Relaxed point defects in VCuPdO6 (P42nm)

Each is one defect in a periodic cell, named by the atoms that it adds and removes. Nearby atoms may have rearranged, and its site needn't be the most stable one. Unless it was free, the lattice is the bulk crystal's, which may come from another functional.

One O vacancy (Cu12O71Pd12V12), relaxed in r2SCAN:
107
Lattice="4.4632 0 8.885 -0.0028 -9.0431 -8.8836 8.9122 -18.0861 -26.6479" pbc="T T T"
O 10.22 -25.621 -29.706
Pd 8.833 -22.53 -29.576
Cu 11.121 -24.849 -28.124
O 9.732 -23.386 -28.011
O 7.953 -21.754 -27.993
O 10.185 -21.208 -26.662
V 8.954 -22.672 -26.579
O 7.603 -19.462 -26.647
O 9.803 -23.425 -25.184
O 8.022 -21.771 -25.208
O 9.787 -18.888 -25.209
Pd 6.691 -20.358 -25.149
O 10.248 -21.176 -23.579
O 7.574 -19.518 -23.562
Cu 8.908 -18.083 -23.647
O 12.068 -24.015 -23.541
O 12.466 -21.737 -22.238
V 11.131 -20.325 -22.207
O 9.87 -18.933 -22.204
O 7.962 -17.218 -22.198
O 10.27 -21.176 -20.793
O 7.579 -19.514 -20.773
O 12.05 -19.547 -20.782
O 5.802 -16.652 -20.767
O 7.561 -14.977 -20.79
Pd 8.91 -18.064 -20.712
Cu 11.131 -20.333 -19.227
Cu 6.695 -15.834 -19.224
O 9.813 -18.899 -19.135
O 8.036 -17.238 -19.132
O 5.34 -14.42 -19.121
O 5.765 -16.71 -17.76
O 10.225 -16.687 -17.764
O 7.621 -14.958 -17.754
O 3.118 -14.936 -17.757
V 8.93 -18.093 -17.712
V 13.317 -18.033 -17.724
V 4.448 -13.589 -17.74
O 9.802 -18.918 -16.342
O 12.488 -17.258 -16.309
O 8.036 -17.249 -16.334
Pd 6.681 -15.835 -16.264
Pd 11.153 -15.82 -16.261
O 5.316 -14.424 -16.331
Cu 8.92 -18.079 -14.779
Cu 4.471 -13.566 -14.779
Cu 8.898 -13.546 -14.767
O 10.257 -16.661 -14.68
O 7.574 -14.993 -14.682
O 5.82 -12.158 -14.684
O 8.005 -17.212 -13.316
V 6.713 -15.825 -13.282
V 11.138 -15.809 -13.303
O 5.365 -14.488 -13.33
O 9.839 -14.434 -13.326
O 3.57 -12.672 -13.332
O 7.997 -12.688 -13.308
V 2.272 -11.319 -13.319
V 6.688 -11.289 -13.269
O 5.384 -9.928 -13.318
O 7.563 -14.988 -11.896
O 5.821 -12.165 -11.893
O 3.114 -10.485 -11.901
Pd 4.457 -13.575 -11.838
Pd 8.925 -13.559 -11.822
Pd 4.469 -9.051 -11.82
Cu 2.229 -11.33 -10.363
Cu 6.687 -11.312 -10.329
O 8.047 -12.717 -10.24
O 0.915 -9.913 -10.249
O 5.343 -9.903 -10.238
O 3.58 -8.181 -10.246
O 5.798 -12.227 -8.881
O 10.236 -12.186 -8.877
O 3.115 -10.393 -8.906
O 7.62 -10.433 -8.877
V 4.418 -9.017 -8.872
O 5.338 -9.923 -7.481
O 8.063 -12.734 -7.446
Pd 6.693 -11.333 -7.387
O 3.588 -8.208 -7.448
Pd 2.199 -6.76 -7.358
Cu 4.532 -9.107 -5.951
O 5.819 -12.215 -5.791
O 7.58 -10.469 -5.814
O 5.816 -7.652 -5.811
O 1.289 -7.54 -5.741
O 3.021 -5.88 -5.745
O 5.415 -9.966 -4.455
O 3.601 -8.232 -4.456
V 2.437 -6.996 -4.411
O 3.022 -5.901 -3.068
O 5.837 -7.656 -3.003
O 1.362 -3.131 -3.034
Pd 4.531 -9.121 -2.923
Cu 6.656 -6.765 -1.451
O 3.624 -8.244 -1.386
O 5.31 -5.383 -1.39
O 3.585 -3.686 -1.387
O 5.75 -7.641 0.02
O 3.156 -5.926 -0.014
V 4.416 -4.513 0.07
O 3.521 -3.644 1.285
O 5.304 -5.355 1.486
Pd 2.189 -2.225 1.465
Cu 4.435 -4.493 2.996
O 3.124 -1.422 3.053
